Relaxed surfaces of CoNi3Si8 (Pm-3m)

Miller indices refer to the conventional cell with roughly a = 5.4 Å. A slab's termination, or an adsorbate's site, needn't be the most stable one. Unless it was free, the lattice is the bulk crystal's, which may come from another functional.

A (111) slab (3 Co, 9 Ni and 24 Si atoms), relaxed in r2SCAN:
36
Lattice="7.5676 0 0 3.7838 6.5538 0 0 0 21.7797" pbc="T T F"
Si 0 0 7.12
Si 5.702 3.292 7.15
Si 9.434 3.292 7.15
Si 7.568 6.524 7.15
Ni 1.892 1.092 7.799
Ni 5.676 1.092 7.799
Ni 3.784 4.369 7.799
Co 7.568 4.369 7.821
Si 3.784 2.185 8.568
Si 7.568 2.195 8.551
Si 5.685 5.456 8.551
Si 9.451 5.456 8.551
Si 1.911 1.103 10.109
Si 5.657 1.103 10.109
Si 3.784 4.348 10.109
Si 7.568 4.369 10.077
Co 3.784 2.185 10.89
Ni 7.568 2.185 10.89
Ni 5.676 5.461 10.89
Ni 9.46 5.461 10.89
Si 0 0 11.703
Si 3.784 0.021 11.67
Si 1.911 3.266 11.67
Si 5.657 3.266 11.67
Si 3.784 2.185 13.212
Si 7.568 2.174 13.229
Si 5.667 5.467 13.229
Si 9.468 5.467 13.229
Co 0 0 13.959
Ni 3.784 0 13.98
Ni 1.892 3.277 13.98
Ni 5.676 3.277 13.98
Si 1.866 1.077 14.63
Si 5.702 1.077 14.63
Si 3.784 4.399 14.63
Si 7.568 4.369 14.66

A (111) slab with C added as an adsorbate (1 C, 3 Co, 9 Ni and 24 Si atoms), relaxed in r2SCAN with the first 20 atoms held:
37
Lattice="7.5676 0 0 3.7838 6.5538 0 0 0 21.7797" pbc="T T F"
Si 0 0 5.87
Si 5.702 3.292 5.9
Si 9.434 3.292 5.9
Si 7.568 6.524 5.9
Ni 1.892 1.092 6.549
Ni 5.676 1.092 6.549
Ni 3.784 4.369 6.549
Co 7.568 4.369 6.571
Si 3.784 2.185 7.318
Si 7.568 2.195 7.301
Si 5.685 5.456 7.301
Si 9.451 5.456 7.301
Si 7.568 4.369 8.827
Si 1.911 1.103 8.859
Si 5.657 1.103 8.859
Si 3.784 4.348 8.859
Co 3.784 2.185 9.64
Ni 7.568 2.185 9.64
Ni 5.676 5.461 9.64
Ni 9.46 5.461 9.64
Si 0.022 0.013 10.422
Si 3.771 0.022 10.412
Si 1.904 3.255 10.412
Si 5.645 3.259 10.493
Si 3.742 2.16 11.924
Si 7.518 2.188 11.995
Si 5.654 5.417 11.995
Si 9.467 5.466 11.976
Co 0.083 0.048 12.678
Ni 9.427 3.299 12.714
Ni 7.57 6.514 12.714
Ni 5.586 3.225 12.886
Si 1.945 1.123 13.369
Si 7.53 4.347 13.445
Si 5.681 0.948 13.642
Si 3.662 4.446 13.642
C 10.53 6.079 14.187

A (111) slab with C added as an adsorbate (1 C, 3 Co, 9 Ni and 24 Si atoms), relaxed in r2SCAN with the first 20 atoms held:
37
Lattice="7.5676 0 0 3.7838 6.5538 0 0 0 21.7797" pbc="T T F"
Si 0 0 5.87
Si 5.702 3.292 5.9
Si 9.434 3.292 5.9
Si 7.568 6.524 5.9
Ni 1.892 1.092 6.549
Ni 5.676 1.092 6.549
Ni 3.784 4.369 6.549
Co 7.568 4.369 6.571
Si 3.784 2.185 7.318
Si 7.568 2.195 7.301
Si 5.685 5.456 7.301
Si 9.451 5.456 7.301
Si 7.568 4.369 8.827
Si 1.911 1.103 8.859
Si 5.657 1.103 8.859
Si 3.784 4.348 8.859
Co 3.784 2.185 9.64
Ni 7.568 2.185 9.64
Ni 5.676 5.461 9.64
Ni 9.46 5.461 9.64
Si 5.662 3.269 10.24
Si 3.807 0.015 10.527
Si 1.917 3.29 10.527
Si 11.334 6.544 10.567
Si 3.789 2.188 11.983
Si 7.626 2.161 12.001
Si 5.684 5.524 12.001
Si 9.488 5.478 11.988
Ni 5.717 3.301 12.355
Co 0.006 0.004 12.897
Ni 3.818 0.012 12.906
Ni 1.92 3.3 12.906
Si 1.888 1.09 13.554
Si 5.727 1.437 13.724
Si 4.108 4.241 13.724
Si 7.3 4.215 13.755
C 5.697 3.289 14.368

A (111) slab with C added as an adsorbate (1 C, 3 Co, 9 Ni and 24 Si atoms), relaxed in r2SCAN with the first 20 atoms held:
37
Lattice="7.5676 0 0 3.7838 6.5538 0 0 0 21.7797" pbc="T T F"
Si 0 0 5.87
Si 5.702 3.292 5.9
Si 9.434 3.292 5.9
Si 7.568 6.524 5.9
Ni 1.892 1.092 6.549
Ni 5.676 1.092 6.549
Ni 3.784 4.369 6.549
Co 7.568 4.369 6.571
Si 3.784 2.185 7.318
Si 7.568 2.195 7.301
Si 5.685 5.456 7.301
Si 9.451 5.456 7.301
Si 7.568 4.369 8.827
Si 1.911 1.103 8.859
Si 5.657 1.103 8.859
Si 3.784 4.348 8.859
Co 3.784 2.185 9.64
Ni 7.568 2.185 9.64
Ni 5.676 5.461 9.64
Ni 9.46 5.461 9.64
Si 3.777 0.004 10.411
Si 1.892 3.269 10.411
Si 5.689 3.285 10.37
Si 11.329 6.541 10.52
Si 7.559 2.109 11.976
Si 3.75 2.165 11.99
Si 9.423 5.441 11.951
Si 5.606 5.491 11.976
Ni 5.786 3.341 12.619
Ni 3.739 0.007 12.712
Ni 1.875 3.235 12.712
Co 11.265 6.504 12.846
Si 1.822 1.052 13.432
Si 7.643 4.412 13.407
Si 5.561 1.143 13.619
Si 3.77 4.245 13.619
C 4.784 2.762 14.09

A (111) slab with O added as an adsorbate (3 Co, 9 Ni, 1 O and 24 Si atoms), relaxed in r2SCAN with the first 20 atoms held:
37
Lattice="7.5676 0 0 3.7838 6.5538 0 0 0 21.7797" pbc="T T F"
Si 0 0 5.87
Si 5.702 3.292 5.9
Si 9.434 3.292 5.9
Si 7.568 6.524 5.9
Ni 1.892 1.092 6.549
Ni 5.676 1.092 6.549
Ni 3.784 4.369 6.549
Co 7.568 4.369 6.571
Si 3.784 2.185 7.318
Si 7.568 2.195 7.301
Si 5.685 5.456 7.301
Si 9.451 5.456 7.301
Si 7.568 4.369 8.827
Si 1.911 1.103 8.859
Si 5.657 1.103 8.859
Si 3.784 4.348 8.859
Co 3.784 2.185 9.64
Ni 7.568 2.185 9.64
Ni 5.676 5.461 9.64
Ni 9.46 5.461 9.64
Si 3.78 0.021 10.414
Si 1.901 3.272 10.424
Si 5.656 3.27 10.414
Si 3.789 6.551 10.508
Si 3.735 2.213 11.929
Si 7.563 2.165 11.986
Si 5.664 5.468 11.992
Si 9.474 5.475 11.986
Ni 3.794 0.019 12.708
Ni 5.665 3.259 12.708
Ni 9.432 3.293 12.743
Co 3.83 6.527 12.816
Si 1.935 1.103 13.415
Si 3.796 4.327 13.415
Si 7.548 4.38 13.445
Si 5.614 1.128 13.513
O 6.676 0.515 14.529

A (111) slab with O added as an adsorbate (3 Co, 9 Ni, 1 O and 24 Si atoms), relaxed in r2SCAN with the first 20 atoms held:
37
Lattice="7.5676 0 0 3.7838 6.5538 0 0 0 21.7797" pbc="T T F"
Si 0 0 5.87
Si 5.702 3.292 5.9
Si 9.434 3.292 5.9
Si 7.568 6.524 5.9
Ni 1.892 1.092 6.549
Ni 5.676 1.092 6.549
Ni 3.784 4.369 6.549
Co 7.568 4.369 6.571
Si 3.784 2.185 7.318
Si 7.568 2.195 7.301
Si 5.685 5.456 7.301
Si 9.451 5.456 7.301
Si 7.568 4.369 8.827
Si 1.911 1.103 8.859
Si 5.657 1.103 8.859
Si 3.784 4.348 8.859
Co 3.784 2.185 9.64
Ni 7.568 2.185 9.64
Ni 5.676 5.461 9.64
Ni 9.46 5.461 9.64
Si 0.004 0.004 10.449
Si 3.784 0.023 10.418
Si 5.658 3.261 10.432
Si 1.909 3.267 10.478
Si 5.668 5.431 11.945
Si 3.779 2.191 11.965
Si 7.573 2.177 11.981
Si 9.468 5.472 11.998
Co 0.02 0.006 12.694
Ni 3.76 0.015 12.713
Ni 5.677 3.258 12.749
Ni 9.461 3.337 12.833
Si 5.708 1.068 13.419
Si 7.51 4.432 13.443
Si 3.838 4.452 13.417
Si 1.853 0.984 13.558
O 1.906 2.241 14.535

A (111) slab with O added as an adsorbate (3 Co, 9 Ni, 1 O and 24 Si atoms), relaxed in r2SCAN with the first 20 atoms held:
37
Lattice="7.5676 0 0 3.7838 6.5538 0 0 0 21.7797" pbc="T T F"
Si 0 0 5.87
Si 5.702 3.292 5.9
Si 9.434 3.292 5.9
Si 7.568 6.524 5.9
Ni 1.892 1.092 6.549
Ni 5.676 1.092 6.549
Ni 3.784 4.369 6.549
Co 7.568 4.369 6.571
Si 3.784 2.185 7.318
Si 7.568 2.195 7.301
Si 5.685 5.456 7.301
Si 9.451 5.456 7.301
Si 7.568 4.369 8.827
Si 1.911 1.103 8.859
Si 5.657 1.103 8.859
Si 3.784 4.348 8.859
Co 3.784 2.185 9.64
Ni 7.568 2.185 9.64
Ni 5.676 5.461 9.64
Ni 9.46 5.461 9.64
Si 1.91 3.27 10.422
Si 5.658 3.27 10.422
Si 3.784 0.026 10.481
Si 3.784 6.545 10.462
Si 7.568 2.145 11.938
Si 3.784 2.213 11.979
Si 5.674 5.488 11.981
Si 9.462 5.488 11.981
Ni 5.705 3.305 12.719
Ni 9.43 3.305 12.719
Co 3.784 6.545 12.723
Ni 3.784 0.085 12.833
Si 1.807 1.15 13.414
Si 5.76 1.15 13.414
Si 3.784 4.397 13.42
Si 7.568 4.304 13.575
O 7.568 5.565 14.55

A (111) slab with OH added as an adsorbate (3 Co, 1 H, 9 Ni, 1 O and 24 Si atoms), relaxed in RPBE with the first 20 atoms held:
38
Lattice="7.701 0 0 3.8505 6.6693 0 0 0 21.9182" pbc="T T F"
Si 0 0 5.88
Si 5.804 3.351 5.913
Si 9.598 3.351 5.913
Si 7.701 6.636 5.913
Ni 1.926 1.112 6.568
Ni 5.776 1.112 6.568
Ni 3.851 4.446 6.568
Co 7.701 4.446 6.595
Si 7.701 2.233 7.335
Si 5.785 5.553 7.335
Si 9.617 5.553 7.335
Si 3.851 2.223 7.352
Si 1.946 1.123 8.918
Si 5.756 1.123 8.918
Si 3.851 4.423 8.918
Si 7.701 4.446 8.885
Co 3.851 2.223 9.709
Ni 7.701 2.223 9.709
Ni 5.776 5.558 9.709
Ni 9.626 5.558 9.709
Si 3.851 0.022 10.524
Si 1.944 3.323 10.527
Si 5.757 3.324 10.527
Si 0 0 10.553
Si 3.85 2.223 12.068
Si 7.701 2.215 12.115
Si 5.766 5.564 12.115
Si 9.637 5.564 12.115
Co 0 0.001 12.827
Ni 3.85 0.003 12.848
Ni 1.925 3.334 12.853
Ni 5.776 3.334 12.852
Si 1.898 1.094 13.562
Si 5.804 1.094 13.561
Si 3.851 4.481 13.561
Si 7.703 4.472 13.731
O 7.702 4.553 15.408
H 7.746 3.696 15.864
